Relaxed point defects in Nd3Al5Cu (P-62m)

Each is one defect in a periodic cell, named by the atoms that it adds and removes. Nearby atoms may have rearranged, and its site needn't be the most stable one. Unless it was free, the lattice is the bulk crystal's, which may come from another functional.

One interstitial H atom (Al10Cu2HNd6), relaxed in r2SCAN with the lattice free:
19
Lattice="0 0 -7.6154 -3.9275 -6.8026 0 -3.9275 6.8026 0" pbc="T T T"
Nd -2.684 -4.649 -7.584
Nd -2.578 -0.053 -7.584
H -0.03 -0.053 -7.584
Nd -2.684 4.543 -7.584
Al -3.958 -2.321 -5.755
Cu -0.03 -0.053 -5.814
Al -3.958 2.214 -5.755
Al -1.32 -2.288 -5.584
Al -5.305 -0.053 -5.584
Al -1.32 2.181 -5.584
Nd -2.672 -4.628 -3.776
Nd -2.602 -0.053 -3.776
Nd -2.672 4.522 -3.776
Al -1.32 -2.288 -1.968
Al -5.305 -0.053 -1.968
Al -1.32 2.181 -1.968
Al -3.958 -2.321 -1.796
Al -3.958 2.214 -1.796
Cu -0.03 -0.053 -1.738
